Relaxed structures from a DFT study of CH3NHCH2CH2 adsorbed on Ni(111)

They can include metastable forms and reference structures, such as a clean host or a free molecule. Learned potentials proposed many of the starting structures, and made any amorphous part.

A slab (C3H8NNi64, net moment 39.1 μB), relaxed in rev-vdW-DF2 with the first 32 atoms held:
76
Lattice="9.8909 0 0 -4.9455 8.5658 0 0 0 22.5" pbc="T T F"
Ni 0 0 6
Ni 2.473 0 6
Ni 4.946 0 6
Ni 7.418 0 6
Ni -1.236 2.141 6
Ni 1.236 2.141 6
Ni 3.709 2.141 6
Ni 6.182 2.141 6
Ni -2.473 4.283 6
Ni 0 4.283 6
Ni 2.473 4.283 6
Ni 4.946 4.283 6
Ni -3.709 6.424 6
Ni -1.236 6.424 6
Ni 1.236 6.424 6
Ni 3.709 6.424 6
Ni 0 1.428 8.019
Ni 2.473 1.428 8.019
Ni 4.946 1.428 8.019
Ni 7.418 1.428 8.019
Ni -1.236 3.569 8.019
Ni 1.236 3.569 8.019
Ni 3.709 3.569 8.019
Ni 6.182 3.569 8.019
Ni -2.473 5.71 8.019
Ni 0 5.71 8.019
Ni 2.473 5.71 8.019
Ni 4.946 5.71 8.019
Ni -3.709 7.852 8.019
Ni -1.236 7.852 8.019
Ni 1.236 7.852 8.019
Ni 3.709 7.852 8.019
Ni 6.185 0.714 10.025
Ni 8.664 0.713 10.023
Ni 0.015 2.843 10.04
Ni 2.464 2.845 10.039
Ni 4.945 2.849 10.026
Ni 7.425 2.852 10.027
Ni -1.234 4.992 10.023
Ni 1.24 4.993 10.025
Ni 3.713 4.99 10.03
Ni 6.188 4.995 10.024
Ni 0.003 7.136 10.023
Ni 2.478 7.136 10.03
Ni 4.951 7.14 10.024
Ni 1.255 0.718 10.08
Ni 3.698 0.703 10.052
Ni -2.471 7.155 10.056
Ni 6.185 2.14 12.029
Ni 8.647 2.14 12.016
Ni 3.724 2.153 12.001
Ni -0.003 4.287 12.014
Ni 2.481 4.291 12.015
Ni 4.952 4.279 12.03
Ni 7.417 4.279 12.023
Ni -1.218 6.405 12.007
Ni 1.244 6.423 12.027
Ni 3.709 6.42 12.03
Ni 6.171 6.404 12.008
Ni 0.026 8.56 12.009
Ni 2.474 8.563 12.028
Ni 4.926 8.553 12.008
Ni 1.226 2.166 12.175
Ni -2.462 8.544 12.2
C 1.205 2.204 14.132
N 2.505 0.081 14.229
H 3.333 0.673 14.386
H 0.433 0.206 14.518
H 0.265 2.675 14.462
H 2.033 2.853 14.468
H -1.316 6.893 14.609
C 1.323 0.822 14.742
H -3.085 6.708 14.76
C -2.237 7.378 14.963
H 1.409 0.891 15.849
H -2.167 7.563 16.05

A slab (C3H8NNi64, net moment 39.3 μB), relaxed in rev-vdW-DF2 with the first 32 atoms held:
76
Lattice="9.8909 0 0 -4.9455 8.5658 0 0 0 22.5" pbc="T T F"
Ni 0 0 6
Ni 2.473 0 6
Ni 4.946 0 6
Ni 7.418 0 6
Ni -1.236 2.141 6
Ni 1.236 2.141 6
Ni 3.709 2.141 6
Ni 6.182 2.141 6
Ni -2.473 4.283 6
Ni 0 4.283 6
Ni 2.473 4.283 6
Ni 4.946 4.283 6
Ni -3.709 6.424 6
Ni -1.236 6.424 6
Ni 1.236 6.424 6
Ni 3.709 6.424 6
Ni 0 1.428 8.019
Ni 2.473 1.428 8.019
Ni 4.946 1.428 8.019
Ni 7.418 1.428 8.019
Ni -1.236 3.569 8.019
Ni 1.236 3.569 8.019
Ni 3.709 3.569 8.019
Ni 6.182 3.569 8.019
Ni -2.473 5.71 8.019
Ni 0 5.71 8.019
Ni 2.473 5.71 8.019
Ni 4.946 5.71 8.019
Ni -3.709 7.852 8.019
Ni -1.236 7.852 8.019
Ni 1.236 7.852 8.019
Ni 3.709 7.852 8.019
Ni 1.238 0.71 10.02
Ni 3.714 0.726 10.049
Ni 8.656 0.711 10.025
Ni 7.415 2.849 10.025
Ni 0.004 2.857 10.021
Ni -1.232 4.993 10.022
Ni 1.246 4.995 10.022
Ni 6.18 4.987 10.029
Ni -2.465 7.131 10.018
Ni 0.007 7.143 10.023
Ni 2.477 7.138 10.031
Ni 4.948 7.133 10.026
Ni 6.187 0.734 10.05
Ni 2.488 2.846 10.05
Ni 4.939 2.846 10.076
Ni 3.732 4.984 10.054
Ni 7.421 0.003 12.027
Ni -1.223 2.131 12.014
Ni 1.206 2.134 12.004
Ni -2.421 4.294 11.995
Ni 0.013 4.284 12.025
Ni 2.454 4.298 12.008
Ni -3.705 6.433 12.01
Ni -1.226 6.424 12.023
Ni 1.24 6.425 12.03
Ni 3.709 6.428 12.03
Ni -2.488 8.533 11.998
Ni 0.013 8.544 12.007
Ni 4.939 8.557 12.025
Ni 6.193 2.174 12.114
Ni 4.95 4.281 12.101
Ni 3.652 2.094 12.175
C 5.833 3.241 13.807
H 5.34 4.264 13.914
N 3.649 2.167 14.214
H 6.833 3.417 14.244
H 3.197 3.082 14.35
H 1.829 1.192 14.665
H 5.486 1.269 14.666
C 5.045 2.278 14.691
H 3.282 0.161 14.756
C 2.882 1.161 14.978
H 5.045 2.62 15.749
H 2.955 1.353 16.064

A slab (C3H8NNi64, net moment 39.1 μB), relaxed in rev-vdW-DF2 with the first 32 atoms held:
76
Lattice="9.8909 0 0 -4.9455 8.5658 0 0 0 22.5" pbc="T T F"
Ni 0 0 6
Ni 2.473 0 6
Ni 4.946 0 6
Ni 7.418 0 6
Ni -1.236 2.141 6
Ni 1.236 2.141 6
Ni 3.709 2.141 6
Ni 6.182 2.141 6
Ni -2.473 4.283 6
Ni 0 4.283 6
Ni 2.473 4.283 6
Ni 4.946 4.283 6
Ni -3.709 6.424 6
Ni -1.236 6.424 6
Ni 1.236 6.424 6
Ni 3.709 6.424 6
Ni 0 1.428 8.019
Ni 2.473 1.428 8.019
Ni 4.946 1.428 8.019
Ni 7.418 1.428 8.019
Ni -1.236 3.569 8.019
Ni 1.236 3.569 8.019
Ni 3.709 3.569 8.019
Ni 6.182 3.569 8.019
Ni -2.473 5.71 8.019
Ni 0 5.71 8.019
Ni 2.473 5.71 8.019
Ni 4.946 5.71 8.019
Ni -3.709 7.852 8.019
Ni -1.236 7.852 8.019
Ni 1.236 7.852 8.019
Ni 3.709 7.852 8.019
Ni 1.241 0.716 10.026
Ni 3.71 0.711 10.025
Ni 6.187 0.71 10.03
Ni 8.662 0.714 10.03
Ni 0.005 2.868 10.039
Ni 4.949 2.853 10.022
Ni 7.424 2.854 10.025
Ni -1.218 4.989 10.04
Ni 6.187 4.997 10.023
Ni -2.466 7.134 10.027
Ni 0.006 7.131 10.023
Ni 2.474 7.132 10.024
Ni 4.95 7.134 10.024
Ni 2.477 2.87 10.051
Ni 1.243 4.979 10.08
Ni 3.696 4.986 10.057
Ni 4.949 0 12.027
Ni 7.422 0.002 12.03
Ni 1.233 2.122 12.001
Ni 3.727 2.121 12.009
Ni 6.187 2.135 12.027
Ni 8.652 2.131 12.015
Ni 4.971 4.277 12.007
Ni 7.413 4.282 12.014
Ni -3.707 6.427 12.023
Ni -1.239 6.431 12.016
Ni 1.239 6.447 12.008
Ni 3.722 6.443 12.009
Ni -4.939 8.562 12.03
Ni -2.469 8.563 12.029
Ni -0.026 4.28 12.176
Ni 2.498 4.283 12.2
C -0.069 4.289 14.133
N 2.418 4.203 14.228
H 2.307 3.191 14.38
H -0.227 3.249 14.471
H -0.942 4.876 14.461
H 1.29 5.945 14.519
H 4.497 4.08 14.609
C 1.192 4.867 14.742
H 3.793 5.712 14.768
C 3.622 4.644 14.965
H 1.174 4.758 15.849
H 3.495 4.487 16.051

A slab (C3H8NNi64, net moment 39.3 μB), relaxed in rev-vdW-DF2 with the first 32 atoms held:
76
Lattice="9.8909 0 0 -4.9455 8.5658 0 0 0 22.5" pbc="T T F"
Ni 0 0 6
Ni 2.473 0 6
Ni 4.946 0 6
Ni 7.418 0 6
Ni -1.236 2.141 6
Ni 1.236 2.141 6
Ni 3.709 2.141 6
Ni 6.182 2.141 6
Ni -2.473 4.283 6
Ni 0 4.283 6
Ni 2.473 4.283 6
Ni 4.946 4.283 6
Ni -3.709 6.424 6
Ni -1.236 6.424 6
Ni 1.236 6.424 6
Ni 3.709 6.424 6
Ni 0 1.428 8.019
Ni 2.473 1.428 8.019
Ni 4.946 1.428 8.019
Ni 7.418 1.428 8.019
Ni -1.236 3.569 8.019
Ni 1.236 3.569 8.019
Ni 3.709 3.569 8.019
Ni 6.182 3.569 8.019
Ni -2.473 5.71 8.019
Ni 0 5.71 8.019
Ni 2.473 5.71 8.019
Ni 4.946 5.71 8.019
Ni -3.709 7.852 8.019
Ni -1.236 7.852 8.019
Ni 1.236 7.852 8.019
Ni 3.709 7.852 8.019
Ni 1.245 0.706 10.017
Ni 3.713 0.706 10.017
Ni 6.183 0.715 10.018
Ni 8.662 0.713 10.024
Ni 0.009 2.857 10.02
Ni 2.479 2.869 10.043
Ni 4.949 2.856 10.018
Ni 7.424 2.856 10.029
Ni -1.225 4.997 10.025
Ni 6.187 4.997 10.024
Ni -2.465 7.131 10.028
Ni 0.021 7.123 10.046
Ni 2.478 7.132 10.034
Ni 4.938 7.122 10.05
Ni 1.258 4.997 10.077
Ni 3.703 4.995 10.072
Ni 0.02 0.01 12.015
Ni 4.941 0.005 12.015
Ni 7.42 0.049 11.995
Ni -1.23 2.149 12.025
Ni 1.227 2.114 11.995
Ni 3.733 2.112 11.999
Ni 6.189 2.15 12.025
Ni -2.463 4.286 12.032
Ni -0.016 4.279 12.011
Ni 4.983 4.273 12.005
Ni -3.696 6.42 12.028
Ni -1.22 6.421 12.025
Ni -2.465 8.555 12.021
Ni 3.709 6.447 12.103
Ni 1.278 6.462 12.122
Ni 2.474 4.209 12.177
C 2.372 6.647 13.827
H 3.502 6.745 13.934
N 2.579 4.224 14.21
H 3.597 4.317 14.334
H 2.009 7.592 14.269
H 2.716 2.164 14.657
H 0.858 5.325 14.669
C 1.95 5.47 14.699
H 1.074 2.852 14.761
C 2.135 3.04 14.976
H 2.24 5.635 15.76
H 2.269 3.202 16.06
